Relaxed structures from a DFT study of Si substituting for Ni at the coincidence interface of Si-terminated NiSi2(111) with Si-terminated 3C-SiC(111)

They can include metastable forms and reference structures, such as a clean host or a free molecule. Learned potentials proposed many of the starting structures, and made any amorphous part.

A periodic cell (Ni31Si65), relaxed in r2SCAN:
96
Lattice="10.7722 0 0 0 10.7722 0 0 0 10.7722" pbc="T T T"
Si 1.334 1.35 1.349
Si 9.437 1.352 1.35
Si 4.034 4.049 1.349
Si 1.334 4.053 1.349
Si 6.736 4.054 1.35
Si 9.436 4.051 1.35
Si 1.333 6.72 1.349
Si 4.035 6.724 1.349
Si 6.735 6.72 1.349
Si 9.436 6.723 1.35
Si 1.334 9.423 1.349
Si 3.978 1.41 1.408
Si 6.793 1.406 1.407
Si 3.977 9.363 1.406
Si 6.792 9.367 1.407
Si 9.436 9.422 1.35
Ni 2.656 0.001 2.726
Ni 8.114 0.001 2.728
Ni -0.001 2.701 2.698
Ni 5.385 2.729 2.727
Ni 2.686 5.387 2.697
Ni 8.085 5.387 2.699
Ni 5.386 8.044 2.727
Ni -0.001 8.073 2.698
Si 1.333 1.353 4.049
Si 4.034 1.35 4.05
Si 9.437 1.353 4.05
Si 1.343 4.041 4.038
Si 9.427 4.043 4.039
Si 4.033 4.054 4.049
Si 6.737 4.051 4.05
Si 1.344 6.732 4.039
Si 4.033 6.72 4.049
Si 6.738 6.722 4.049
Si 9.426 6.731 4.039
Si 1.333 9.42 4.049
Si 4.034 9.423 4.049
Si 9.437 9.421 4.049
Si 6.736 1.353 4.05
Si 6.736 9.421 4.05
Ni 5.385 0 5.384
Ni 10.771 0.001 5.384
Ni 2.684 2.701 5.383
Ni 8.085 2.701 5.385
Ni 5.385 5.387 5.384
Ni 10.771 5.387 5.384
Ni 2.684 8.072 5.383
Ni 8.085 8.073 5.385
Si 1.333 1.353 6.718
Si 4.033 1.352 6.717
Si 6.735 1.351 6.718
Si 9.436 1.353 6.718
Si 1.343 4.043 6.728
Si 9.426 4.041 6.729
Si 4.032 4.051 6.718
Si 6.736 4.054 6.719
Si 1.343 6.73 6.728
Si 4.032 6.722 6.718
Si 6.737 6.72 6.719
Si 9.426 6.732 6.729
Si 1.332 9.421 6.718
Si 4.033 9.421 6.717
Si 6.736 9.423 6.718
Si 9.436 9.42 6.719
Ni 2.654 0 8.039
Ni 8.112 0 8.041
Ni 5.384 2.728 8.041
Ni 5.384 8.044 8.041
Ni 10.77 2.7 8.07
Ni 2.684 5.387 8.069
Ni 8.084 5.387 8.071
Ni 10.77 8.073 8.07
Si 1.333 1.351 9.418
Si 3.976 1.406 9.36
Si 6.793 1.41 9.361
Si 9.436 1.351 9.419
Si 6.735 4.05 9.418
Si 1.333 4.051 9.418
Si 4.034 4.053 9.418
Si 9.436 4.053 9.419
Si 1.333 6.722 9.418
Si 4.034 6.72 9.418
Si 6.735 6.724 9.419
Si 9.435 6.721 9.419
Si 1.333 9.421 9.418
Si 3.976 9.367 9.361
Si 6.79 9.364 9.36
Si 9.435 9.423 9.418
Si 5.385 0.001 10.77
Ni 10.771 0 10.77
Ni 2.657 2.727 10.769
Ni 8.112 2.728 10.771
Ni 5.385 5.387 10.77
Ni 10.771 5.387 10.77
Ni 2.658 8.045 10.769
Ni 8.111 8.047 10.771

A periodic cell (C52Ni35Si125), relaxed in r2SCAN with the first 53 atoms held:
212
Lattice="11.424 0 0 -5.712 9.8935 0 0 0 22.908" pbc="T T T"
Ni 3.898 2.085 0.01
Ni 7.672 2.325 0.01
Ni 5.577 5.473 0.01
Ni 0.246 2.235 0.47
Ni -3.891 8.561 0.47
Ni 3.656 8.981 0.47
Ni -1.801 5.4 0.63
Ni 1.938 5.625 0.63
Ni -0.126 8.751 0.63
Si 2.005 0.93 0.915
Si 9.618 1.262 0.915
Si 5.524 7.69 0.915
Si 5.745 1.11 0.989
Si 3.809 4.361 0.989
Si 7.593 4.412 0.989
Si 0.129 4.414 1.189
Si -1.945 7.572 1.189
Si 1.827 7.79 1.189
Si -5.708 9.89 19.834
Si 3.042 0.821 20.099
Si 6.178 1.5 20.095
Si 9.194 2.215 20.099
Si 0.776 2.957 20.073
Si 3.931 3.791 20.095
Si 7.038 4.592 20.095
Si -1.379 5.365 20.126
Si 1.758 6.009 20.126
Si 4.911 6.846 20.099
Si -3.531 7.741 20.073
Si -0.368 8.403 20.126
Si 2.766 9.079 20.073
C 9.785 0.465 20.57
C 1.231 1.185 20.57
C 6.131 8.233 20.57
C 4.431 2.074 20.747
C 7.415 2.792 20.747
C -1.005 3.548 20.674
C 2.133 4.172 20.678
C 5.301 5.017 20.747
C -3.157 5.958 20.678
C 0.004 6.592 20.711
C 3.144 7.24 20.674
C -2.128 8.987 20.674
C 1.035 9.646 20.678
Si -5.708 9.89 22.236
Si 5.716 3.294 22.285
Si -1.512 3.404 22.504
Si 1.989 3.573 22.499
Si -3.604 6.383 22.499
Si 3.522 6.873 22.504
Si -1.999 9.499 22.504
Si 1.626 9.821 22.499
Si 0.004 6.592 22.613
Si 3.839 2.187 2.425
Si 7.64 2.237 2.419
Si 5.694 5.498 2.426
Si 0.052 2.219 2.692
Si -3.81 8.768 2.692
Si 3.796 8.841 2.69
Si -1.855 5.487 2.822
Si 1.917 5.553 2.819
Si -0.017 8.79 2.818
Ni 5.752 1.164 3.324
Ni 3.849 4.367 3.337
Ni 7.582 4.398 3.337
Ni 2.006 1.119 3.369
Ni 9.484 1.192 3.371
Ni 5.681 7.622 3.376
Ni 0.046 4.403 3.563
Ni -1.909 7.685 3.555
Ni 1.911 7.745 3.564
Si 0.009 0.014 4.035
Si 5.723 3.312 4.105
Si 3.856 0.015 4.171
Si 7.623 0.058 4.198
Si -1.894 3.335 4.201
Si 1.956 3.302 4.201
Si 3.799 6.587 4.195
Si 7.601 6.577 4.192
Si 0.019 6.608 4.318
Si 5.724 1.148 5.664
Si 9.513 1.135 5.73
Si 1.937 1.158 5.718
Si 3.835 4.436 5.68
Si 7.638 4.396 5.677
Si 5.712 7.692 5.727
Si -1.883 7.702 5.84
Si 0.04 4.402 5.852
Si 1.918 7.75 5.854
Ni 0.011 0.032 6.286
Ni 5.723 3.334 6.405
Ni 3.856 0.014 6.481
Ni 7.561 0.033 6.538
Ni -1.86 3.341 6.534
Ni -3.744 6.551 6.526
Ni 3.783 6.625 6.529
Ni 1.956 3.389 6.55
Ni 0.023 6.614 6.659
Si -3.857 8.839 7.146
Si 3.849 2.223 7.156
Si 7.626 2.254 7.158
Si 5.705 5.516 7.163
Si 0.066 2.129 7.323
Si 3.877 8.904 7.311
Si -1.837 5.484 7.419
Si 1.923 5.552 7.442
Si -0.001 8.802 7.422
Si 5.747 3.362 8.749
Si 3.88 0.075 8.794
Si 7.517 0.052 8.894
Si -1.783 3.284 8.864
Si 1.999 3.417 8.896
Si 7.706 6.364 8.855
Si 3.765 6.715 8.85
Si 0.01 6.605 9.018
Ni 3.904 2.248 9.37
Ni 7.615 2.28 9.361
Ni 5.688 5.53 9.386
Si -3.879 8.707 9.482
Ni 0.192 2.201 9.647
Ni 3.724 8.95 9.621
Ni -1.798 5.369 9.871
Ni 1.97 5.672 9.864
Ni -0.193 8.769 9.877
Si 11.362 0.036 10.337
Si 2.204 1.112 10.333
Si 5.77 1.229 10.284
Si 9.412 1.396 10.344
Si 3.899 4.368 10.297
Si 7.511 4.361 10.307
Si 5.392 7.491 10.428
Si 0.204 4.335 10.46
Si -2.079 7.551 10.485
Si 1.866 7.931 10.478
Si -1.345 5.286 12.442
Si 1.783 6.06 12.434
Si -0.431 8.403 12.445
Si 2.99 0.807 12.599
Si 6.109 1.484 12.599
Si 9.209 2.163 12.601
Si 0.792 3.109 12.572
Si 3.951 3.849 12.595
Si 7.073 4.534 12.608
Si 4.901 6.874 12.646
Si -3.407 7.61 12.609
Si 2.6 8.998 12.591
Si -5.699 9.872 12.671
C -0.003 6.585 13.054
C 9.638 0.396 13.214
C 1.255 1.325 13.221
C 4.354 2.051 13.172
C 7.456 2.731 13.183
C -0.965 3.516 13.178
C 2.179 4.313 13.174
C 5.318 5.075 13.194
C -3.05 5.818 13.193
C 3.114 7.274 13.206
C 6.243 8.117 13.234
C -2.168 8.941 13.183
C 0.872 9.613 13.189
Si 0 6.586 15.007
Si 9.647 0.451 15.095
Si 1.292 1.297 15.097
Si 4.374 2.035 15.086
Si 7.465 2.756 15.091
Si -0.92 3.54 15.065
Si 2.181 4.313 15.074
Si 5.294 5.069 15.098
Si -3.054 5.826 15.087
Si 3.087 7.307 15.081
Si 6.2 8.109 15.109
Si -2.172 8.903 15.07
Si 0.874 9.612 15.084
C 4.841 0.261 15.697
C 7.9 0.978 15.699
C -0.482 1.772 15.658
C 2.619 2.549 15.697
C 5.712 3.286 15.694
C 8.772 4.046 15.699
C 0.412 4.815 15.661
C 3.521 5.553 15.7
C 6.621 6.333 15.705
C -1.738 7.112 15.666
C 1.322 7.829 15.671
C 4.407 8.572 15.664
C -3.923 9.41 15.662
Si -0.478 1.772 17.533
Si 4.412 8.581 17.537
Si -3.928 9.412 17.536
Si 4.837 0.258 17.595
Si 7.908 0.977 17.591
Si 2.614 2.548 17.59
Si 5.713 3.289 17.598
Si 8.779 4.047 17.595
Si 0.411 4.816 17.578
Si 3.523 5.564 17.596
Si 6.621 6.345 17.594
Si -1.738 7.12 17.581
Si 1.329 7.83 17.583
C 5.714 9.886 18.009
C 3.084 0.795 18.19
C 6.152 1.511 18.205
C 9.192 2.261 18.19
C 0.823 3.033 18.168
C 3.954 3.801 18.206
C 7.037 4.558 18.206
C -1.341 5.339 18.21
C 1.754 6.05 18.21
C 4.866 6.816 18.19
C -3.488 7.655 18.171
C -0.409 8.378 18.212
C 2.67 9.078 18.171

A periodic cell (C52Ni35Si125), relaxed in r2SCAN with the first 53 atoms held:
212
Lattice="11.424 0 0 -5.712 9.8935 0 0 0 22.908" pbc="T T T"
Ni 3.898 2.085 0.01
Ni 7.672 2.325 0.01
Ni 5.577 5.473 0.01
Ni 0.246 2.235 0.47
Ni -3.891 8.561 0.47
Ni 3.656 8.981 0.47
Ni -1.801 5.4 0.63
Ni 1.938 5.625 0.63
Ni -0.126 8.751 0.63
Si 2.005 0.93 0.915
Si 9.618 1.262 0.915
Si 5.524 7.69 0.915
Si 5.745 1.11 0.989
Si 3.809 4.361 0.989
Si 7.593 4.412 0.989
Si 0.129 4.414 1.189
Si -1.945 7.572 1.189
Si 1.827 7.79 1.189
Si -5.708 9.89 19.834
Si 3.042 0.821 20.099
Si 6.178 1.5 20.095
Si 9.194 2.215 20.099
Si 0.776 2.957 20.073
Si 3.931 3.791 20.095
Si 7.038 4.592 20.095
Si -1.379 5.365 20.126
Si 1.758 6.009 20.126
Si 4.911 6.846 20.099
Si -3.531 7.741 20.073
Si -0.368 8.403 20.126
Si 2.766 9.079 20.073
C 9.785 0.465 20.57
C 1.231 1.185 20.57
C 6.131 8.233 20.57
C 4.431 2.074 20.747
C 7.415 2.792 20.747
C -1.005 3.548 20.674
C 2.133 4.172 20.678
C 5.301 5.017 20.747
C -3.157 5.958 20.678
C 0.004 6.592 20.711
C 3.144 7.24 20.674
C -2.128 8.987 20.674
C 1.035 9.646 20.678
Si -5.708 9.89 22.236
Si 5.716 3.294 22.285
Si -1.512 3.404 22.504
Si 1.989 3.573 22.499
Si -3.604 6.383 22.499
Si 3.522 6.873 22.504
Si -1.999 9.499 22.504
Si 1.626 9.821 22.499
Si 0.004 6.592 22.613
Si 3.809 2.167 2.431
Si 7.605 2.218 2.421
Si 5.659 5.488 2.418
Si 0.017 2.193 2.69
Si -3.86 8.746 2.685
Si 3.726 8.82 2.687
Si -1.894 5.467 2.814
Si 1.878 5.53 2.821
Si -0.064 8.76 2.819
Ni 5.712 1.13 3.336
Ni 3.814 4.353 3.338
Ni 7.535 4.382 3.317
Ni 5.602 7.619 3.325
Ni 1.966 1.086 3.378
Ni 9.442 1.159 3.358
Ni 0.007 4.377 3.557
Ni -1.962 7.659 3.552
Ni 1.851 7.709 3.587
Si 5.673 9.879 4.041
Si 5.685 3.281 4.092
Si 7.517 6.574 4.12
Si 7.579 0.024 4.212
Si 1.916 3.272 4.195
Si 9.479 3.308 4.163
Si 3.751 6.569 4.204
Si -1.903 9.871 4.193
Si -0.045 6.577 4.34
Si 7.566 4.385 5.647
Si 1.887 1.084 5.731
Si 5.662 1.085 5.677
Si 9.442 1.089 5.719
Si 3.785 4.399 5.679
Si 5.608 7.686 5.688
Si -0.012 4.358 5.845
Si -1.993 7.661 5.838
Si 1.822 7.694 5.882
Ni 5.654 9.887 6.302
Ni 5.672 3.279 6.38
Ni 7.502 6.574 6.398
Ni 1.918 3.328 6.526
Ni 9.475 3.305 6.464
Ni 3.704 6.594 6.545
Ni -1.926 9.841 6.517
Ni 1.788 9.873 6.559
Ni -0.095 6.548 6.704
Si 5.633 5.471 7.134
Si 3.806 2.163 7.15
Si 7.569 2.209 7.151
Si 0.003 2.107 7.257
Si -2.055 5.475 7.335
Si -3.954 8.782 7.28
Si 1.863 5.486 7.437
Si -0.07 8.761 7.44
Si 3.816 8.866 7.352
Si 5.696 3.279 8.715
Si -1.8 3.221 8.772
Si 7.595 6.495 8.766
Si -1.971 9.801 8.846
Si 7.503 0.028 8.913
Si 2.009 3.312 8.86
Si 3.756 6.683 8.878
Si 0.036 6.575 9.029
Ni 5.659 5.447 9.342
Ni 3.878 2.139 9.359
Ni 7.615 2.283 9.364
Ni 0.155 2.132 9.544
Ni -3.909 8.627 9.587
Ni 3.691 8.922 9.683
Ni 1.986 5.6 9.85
Ni -0.174 8.74 9.866
Si -1.741 5.282 10.183
Si 2.177 0.999 10.313
Si 5.754 1.189 10.275
Si 9.441 1.368 10.324
Si 3.891 4.278 10.276
Si 7.441 4.369 10.296
Si 5.509 7.474 10.327
Si 5.702 9.87 10.327
Si 0.396 4.137 10.529
Si -2.107 7.616 10.469
Si 1.853 7.845 10.477
Si -0.413 8.4 12.43
Si 1.816 6.084 12.456
Si 3.006 0.822 12.584
Si 6.129 1.488 12.587
Si 9.239 2.178 12.599
Si 3.972 3.855 12.599
Si 7.086 4.538 12.615
Si -1.315 5.307 12.583
Si 4.954 6.89 12.597
Si -3.396 7.636 12.601
Si 2.642 9.015 12.57
Si 0.019 0 12.657
Si 0.841 3.124 12.65
C 0.031 6.599 13.091
C 9.658 0.417 13.223
C 1.277 1.335 13.229
C 4.375 2.057 13.171
C 7.481 2.737 13.179
C -0.934 3.529 13.219
C 2.219 4.341 13.212
C 5.337 5.089 13.185
C -3.046 5.837 13.214
C 3.162 7.293 13.187
C 6.263 8.137 13.226
C -2.149 8.956 13.173
C 0.9 9.614 13.169
Si 0.026 6.601 15.03
Si 9.663 0.464 15.098
Si 1.31 1.303 15.104
Si 4.391 2.041 15.083
Si 7.481 2.763 15.09
Si -0.903 3.546 15.095
Si 2.208 4.33 15.098
Si 5.308 5.081 15.094
Si -3.048 5.84 15.103
Si 3.117 7.321 15.071
Si 6.214 8.121 15.101
Si -2.157 8.912 15.064
Si 0.896 9.619 15.072
C 4.86 0.266 15.69
C 7.914 0.986 15.699
C -0.466 1.778 15.67
C 2.637 2.557 15.703
C 5.726 3.295 15.69
C 8.783 4.055 15.707
C 0.432 4.826 15.678
C 3.543 5.57 15.709
C 6.629 6.346 15.709
C -1.723 7.123 15.671
C 1.348 7.841 15.672
C 4.425 8.584 15.664
C -3.908 9.416 15.662
Si -0.468 1.775 17.54
Si 4.422 8.587 17.537
Si -3.918 9.416 17.536
Si 4.849 0.262 17.591
Si 7.916 0.982 17.59
Si 2.625 2.552 17.593
Si 5.722 3.294 17.595
Si 8.785 4.052 17.601
Si 0.422 4.822 17.587
Si 3.535 5.573 17.601
Si 6.627 6.352 17.597
Si -1.729 7.126 17.584
Si 1.343 7.838 17.584
C -5.7 9.889 18.011
C 3.094 0.797 18.19
C 6.159 1.516 18.204
C 9.199 2.264 18.192
C 0.832 3.036 18.172
C 3.962 3.806 18.206
C 7.042 4.563 18.207
C -1.334 5.344 18.213
C 1.764 6.056 18.214
C 4.874 6.824 18.195
C -3.481 7.66 18.172
C -0.399 8.382 18.211
C 2.681 9.085 18.172

A periodic cell (C52Ni35Si125), relaxed in r2SCAN with the first 53 atoms held:
212
Lattice="11.424 0 0 -5.712 9.8935 0 0 0 22.908" pbc="T T T"
Ni 3.898 2.085 0.01
Ni 7.672 2.325 0.01
Ni 5.577 5.473 0.01
Ni 0.246 2.235 0.47
Ni -3.891 8.561 0.47
Ni 3.656 8.981 0.47
Ni -1.801 5.4 0.63
Ni 1.938 5.625 0.63
Ni -0.126 8.751 0.63
Si 2.005 0.93 0.915
Si 9.618 1.262 0.915
Si 5.524 7.69 0.915
Si 5.745 1.11 0.989
Si 3.809 4.361 0.989
Si 7.593 4.412 0.989
Si 0.129 4.414 1.189
Si -1.945 7.572 1.189
Si 1.827 7.79 1.189
Si -5.708 9.89 19.834
Si 3.042 0.821 20.099
Si 6.178 1.5 20.095
Si 9.194 2.215 20.099
Si 0.776 2.957 20.073
Si 3.931 3.791 20.095
Si 7.038 4.592 20.095
Si -1.379 5.365 20.126
Si 1.758 6.009 20.126
Si 4.911 6.846 20.099
Si -3.531 7.741 20.073
Si -0.368 8.403 20.126
Si 2.766 9.079 20.073
C 9.785 0.465 20.57
C 1.231 1.185 20.57
C 6.131 8.233 20.57
C 4.431 2.074 20.747
C 7.415 2.792 20.747
C -1.005 3.548 20.674
C 2.133 4.172 20.678
C 5.301 5.017 20.747
C -3.157 5.958 20.678
C 0.004 6.592 20.711
C 3.144 7.24 20.674
C -2.128 8.987 20.674
C 1.035 9.646 20.678
Si -5.708 9.89 22.236
Si 5.716 3.294 22.285
Si -1.512 3.404 22.504
Si 1.989 3.573 22.499
Si -3.604 6.383 22.499
Si 3.522 6.873 22.504
Si -1.999 9.499 22.504
Si 1.626 9.821 22.499
Si 0.004 6.592 22.613
Si 3.837 2.182 2.427
Si 7.635 2.228 2.43
Si 5.695 5.495 2.424
Si 0.058 2.21 2.693
Si -3.81 8.763 2.693
Si 3.795 8.833 2.691
Si -1.852 5.481 2.826
Si 1.912 5.543 2.82
Si -0.029 8.778 2.822
Ni 5.737 1.144 3.339
Ni 3.847 4.368 3.329
Ni 7.579 4.392 3.338
Ni 2.008 1.109 3.383
Ni 9.49 1.182 3.371
Ni 5.681 7.62 3.373
Ni 0.052 4.39 3.575
Ni -1.918 7.681 3.574
Ni 1.905 7.733 3.558
Si 0.016 0.005 4.051
Si 5.717 3.299 4.092
Si 3.84 -0.001 4.225
Si 7.62 0.049 4.187
Si -1.893 3.325 4.199
Si 1.964 3.289 4.219
Si 3.798 6.583 4.187
Si 7.596 6.57 4.2
Si 0.011 6.601 4.324
Si 1.932 1.112 5.746
Si 5.705 1.107 5.685
Si 9.527 1.124 5.725
Si 3.837 4.436 5.667
Si 7.639 4.381 5.678
Si 5.724 7.678 5.722
Si 1.906 7.737 5.845
Si 0.048 4.394 5.866
Si -1.919 7.69 5.867
Ni 0.015 0 6.312
Ni 5.715 3.304 6.381
Ni 7.567 0.019 6.519
Ni -1.854 3.327 6.536
Ni -3.766 6.529 6.546
Ni 3.783 6.626 6.52
Ni 1.98 3.374 6.571
Ni -1.889 9.873 6.579
Ni 0.011 6.61 6.664
Si 7.636 2.234 7.135
Si 5.693 5.503 7.135
Si 3.858 2.198 7.192
Si 0.068 2.109 7.323
Si -3.931 8.77 7.33
Si 3.872 8.893 7.302
Si -1.864 5.478 7.429
Si 1.921 5.573 7.422
Si -0.001 8.798 7.423
Si 5.846 3.413 8.665
Si 7.542 0.041 8.849
Si 3.764 6.752 8.847
Si -1.752 3.282 8.87
Si 1.946 3.5 8.883
Si 7.655 6.465 8.898
Si -2.049 9.609 8.871
Si -0.003 6.615 9.017
Ni 7.628 2.277 9.35
Ni 5.65 5.495 9.352
Si 3.955 2.166 9.538
Ni 0.252 2.197 9.649
Ni 3.724 8.966 9.609
Ni -3.935 8.58 9.682
Ni -1.788 5.362 9.85
Ni 1.959 5.701 9.883
Ni -0.169 8.783 9.86
Si 2.153 0.92 10.341
Si 5.894 1.146 10.337
Si 9.461 1.392 10.328
Si 3.87 4.435 10.287
Si 7.531 4.393 10.279
Si 5.675 9.874 10.317
Si 5.484 7.489 10.35
Si 0.195 4.333 10.488
Si -2.055 7.534 10.484
Si 1.883 7.956 10.468
Si -1.346 5.303 12.43
Si 1.784 6.059 12.426
Si -0.447 8.396 12.436
Si 3.001 0.807 12.602
Si 6.126 1.484 12.63
Si 9.218 2.167 12.593
Si 0.79 3.115 12.569
Si 3.947 3.847 12.599
Si 7.074 4.538 12.587
Si 4.925 6.887 12.598
Si -3.405 7.646 12.576
Si 2.6 9.003 12.591
Si 5.708 9.883 12.652
C 0 6.588 13.05
C 9.632 0.404 13.215
C 1.257 1.33 13.205
C 4.363 2.055 13.169
C 7.467 2.739 13.179
C -0.966 3.526 13.176
C 2.181 4.315 13.173
C 5.317 5.08 13.168
C -3.057 5.836 13.167
C 3.128 7.277 13.181
C 6.245 8.13 13.217
C -2.167 8.955 13.186
C 0.87 9.606 13.196
Si 0.002 6.588 15.002
Si 9.646 0.455 15.092
Si 1.293 1.299 15.087
Si 4.377 2.038 15.088
Si 7.471 2.763 15.089
Si -0.92 3.546 15.061
Si 2.182 4.316 15.073
Si 5.295 5.074 15.084
Si -3.057 5.837 15.07
Si 3.095 7.309 15.065
Si 6.199 8.115 15.093
Si -2.173 8.908 15.068
Si 0.876 9.61 15.087
C 4.843 0.263 15.697
C 7.9 0.982 15.698
C -0.481 1.776 15.652
C 2.62 2.551 15.693
C 5.715 3.291 15.688
C 8.773 4.056 15.692
C 0.414 4.818 15.658
C 3.524 5.556 15.692
C 6.619 6.338 15.693
C -1.738 7.116 15.659
C 1.327 7.828 15.665
C 4.409 8.575 15.656
C -3.925 9.413 15.656
Si -0.477 1.774 17.53
Si 4.412 8.582 17.532
Si -3.929 9.414 17.532
Si 4.838 0.26 17.595
Si 7.908 0.979 17.59
Si 2.614 2.549 17.588
Si 5.715 3.292 17.595
Si 8.78 4.052 17.591
Si 0.412 4.818 17.576
Si 3.525 5.566 17.591
Si 6.621 6.348 17.587
Si -1.738 7.121 17.576
Si 1.332 7.83 17.579
C 5.714 9.888 18.007
C 3.084 0.795 18.188
C 6.152 1.513 18.204
C 9.193 2.264 18.187
C 0.824 3.034 18.167
C 3.955 3.803 18.203
C 7.037 4.561 18.203
C -1.34 5.342 18.208
C 1.756 6.051 18.209
C 4.867 6.818 18.187
C -3.489 7.657 18.167
C -0.408 8.378 18.208
C 2.671 9.08 18.169

A periodic cell (C52Ni35Si125), relaxed in r2SCAN with the first 53 atoms held:
212
Lattice="11.424 0 0 -5.712 9.8935 0 0 0 22.908" pbc="T T T"
Ni 3.898 2.085 0.01
Ni 7.672 2.325 0.01
Ni 5.577 5.473 0.01
Ni 0.246 2.235 0.47
Ni -3.891 8.561 0.47
Ni 3.656 8.981 0.47
Ni -1.801 5.4 0.63
Ni 1.938 5.625 0.63
Ni -0.126 8.751 0.63
Si 2.005 0.93 0.915
Si 9.618 1.262 0.915
Si 5.524 7.69 0.915
Si 5.745 1.11 0.989
Si 3.809 4.361 0.989
Si 7.593 4.412 0.989
Si 0.129 4.414 1.189
Si -1.945 7.572 1.189
Si 1.827 7.79 1.189
Si -5.708 9.89 19.834
Si 3.042 0.821 20.099
Si 6.178 1.5 20.095
Si 9.194 2.215 20.099
Si 0.776 2.957 20.073
Si 3.931 3.791 20.095
Si 7.038 4.592 20.095
Si -1.379 5.365 20.126
Si 1.758 6.009 20.126
Si 4.911 6.846 20.099
Si -3.531 7.741 20.073
Si -0.368 8.403 20.126
Si 2.766 9.079 20.073
C 9.785 0.465 20.57
C 1.231 1.185 20.57
C 6.131 8.233 20.57
C 4.431 2.074 20.747
C 7.415 2.792 20.747
C -1.005 3.548 20.674
C 2.133 4.172 20.678
C 5.301 5.017 20.747
C -3.157 5.958 20.678
C 0.004 6.592 20.711
C 3.144 7.24 20.674
C -2.128 8.987 20.674
C 1.035 9.646 20.678
Si -5.708 9.89 22.236
Si 5.716 3.294 22.285
Si -1.512 3.404 22.504
Si 1.989 3.573 22.499
Si -3.604 6.383 22.499
Si 3.522 6.873 22.504
Si -1.999 9.499 22.504
Si 1.626 9.821 22.499
Si 0.004 6.592 22.613
Si 3.838 2.184 2.41
Si 7.609 2.24 2.413
Si 5.691 5.481 2.41
Si 0.041 2.224 2.678
Si -3.805 8.749 2.679
Si 3.77 8.824 2.678
Si -1.863 5.478 2.819
Si 1.915 5.538 2.818
Si -0.031 8.781 2.818
Ni 2.015 1.111 3.338
Ni 5.723 1.153 3.341
Ni 9.445 1.199 3.326
Ni 3.853 4.354 3.335
Ni 7.571 4.399 3.349
Ni 5.672 7.596 3.337
Ni 0.04 4.394 3.565
Ni -1.92 7.674 3.562
Ni 1.895 7.729 3.565
Si 11.418 0.005 3.888
Si 5.722 3.3 4.123
Si 7.591 0.045 4.184
Si -1.911 3.337 4.19
Si 1.959 3.293 4.189
Si 3.792 6.567 4.182
Si 7.595 6.571 4.209
Si -1.873 9.888 4.203
Si 0.003 6.596 4.324
Si 9.435 1.148 5.648
Si 1.946 1.123 5.662
Si 5.686 1.122 5.689
Si 3.842 4.403 5.68
Si 7.624 4.401 5.701
Si 5.721 7.652 5.663
Si 0.03 4.421 5.846
Si -1.871 7.666 5.848
Si 1.873 7.695 5.844
Ni 11.372 0.032 6.075
Ni 5.728 3.306 6.428
Ni 7.525 0.002 6.539
Ni -1.879 3.329 6.535
Ni 1.957 3.363 6.538
Ni 3.784 6.593 6.515
Ni -3.762 6.572 6.58
Ni -1.909 9.861 6.553
Ni 0.013 6.586 6.679
Si 0.049 2.169 7.142
Si 3.798 8.838 7.133
Si 3.853 2.198 7.186
Si 7.621 2.225 7.187
Si 5.7 5.488 7.177
Si -3.857 8.795 7.238
Si -1.847 5.46 7.505
Si 1.919 5.53 7.475
Si -0.03 8.764 7.482
Si -5.681 9.852 8.261
Si 5.792 3.335 8.784
Si 7.541 0.027 8.894
Si -1.751 3.23 8.885
Si 2.05 3.35 8.891
Si -3.688 6.5 8.928
Si 3.819 6.641 8.859
Si -1.924 9.859 8.896
Si 0.026 6.573 9.072
Ni 0.25 1.973 9.422
Ni 3.946 2.236 9.393
Ni 7.658 2.234 9.403
Ni 5.766 5.512 9.392
Ni 3.859 8.946 9.42
Ni 1.987 5.656 9.896
Ni -0.191 8.719 9.923
Ni -1.677 5.278 9.958
Si 5.78 1.183 10.299
Si 3.94 4.356 10.302
Si 7.581 4.363 10.305
Si 2.29 0.995 10.358
Si 9.514 1.34 10.37
Si 0.288 4.109 10.436
Si -2.221 7.595 10.376
Si 5.445 7.436 10.458
Si 1.979 7.974 10.453
Si -5.605 9.767 10.561
Si -1.362 5.31 12.43
Si -0.412 8.41 12.445
Si 1.801 6.048 12.46
Si 3.016 0.808 12.613
Si 6.126 1.483 12.611
Si 9.229 2.172 12.607
Si 0.816 3.132 12.609
Si 3.967 3.848 12.61
Si 7.083 4.538 12.606
Si -3.406 7.629 12.584
Si 2.592 8.998 12.621
Si 4.901 6.872 12.658
Si 5.716 9.881 12.8
C 0.009 6.585 13.049
C 1.275 1.34 13.242
C 4.373 2.053 13.19
C 7.472 2.734 13.188
C -0.952 3.54 13.188
C 2.201 4.318 13.205
C 5.328 5.075 13.207
C -3.053 5.838 13.195
C 3.111 7.274 13.228
C -2.152 8.935 13.185
C 0.878 9.614 13.214
C 9.626 0.405 13.253
C 6.246 8.113 13.27
Si 0.006 6.587 15.006
Si 9.64 0.456 15.123
Si 1.306 1.308 15.116
Si 4.386 2.037 15.099
Si 7.473 2.76 15.097
Si -0.915 3.552 15.071
Si 2.195 4.32 15.095
Si 5.304 5.069 15.109
Si -3.051 5.834 15.086
Si 3.09 7.307 15.098
Si 6.209 8.103 15.132
Si -2.163 8.901 15.071
Si 0.877 9.614 15.099
C 4.845 0.262 15.707
C 7.898 0.983 15.717
C -0.478 1.779 15.665
C 2.631 2.555 15.713
C 5.721 3.288 15.704
C 8.776 4.052 15.703
C 0.421 4.82 15.669
C 3.533 5.556 15.717
C 6.628 6.331 15.721
C -1.731 7.113 15.669
C 1.325 7.83 15.681
C 4.411 8.572 15.678
C -3.914 9.414 15.669
Si -0.475 1.776 17.538
Si 4.414 8.581 17.546
Si -3.922 9.414 17.54
Si 4.839 0.259 17.6
Si 7.908 0.98 17.601
Si 2.62 2.551 17.599
Si 5.719 3.29 17.603
Si 8.782 4.05 17.598
Si 0.415 4.819 17.582
Si 3.529 5.566 17.605
Si 6.626 6.344 17.603
Si -1.734 7.12 17.582
Si 1.331 7.831 17.588
C -5.706 9.888 18.011
C 3.087 0.796 18.196
C 6.153 1.512 18.211
C 9.195 2.264 18.194
C 0.827 3.035 18.172
C 3.959 3.803 18.211
C 7.041 4.559 18.211
C -1.338 5.341 18.212
C 1.758 6.051 18.215
C 4.871 6.818 18.198
C -3.485 7.657 18.174
C -0.408 8.378 18.215
C 2.672 9.08 18.176
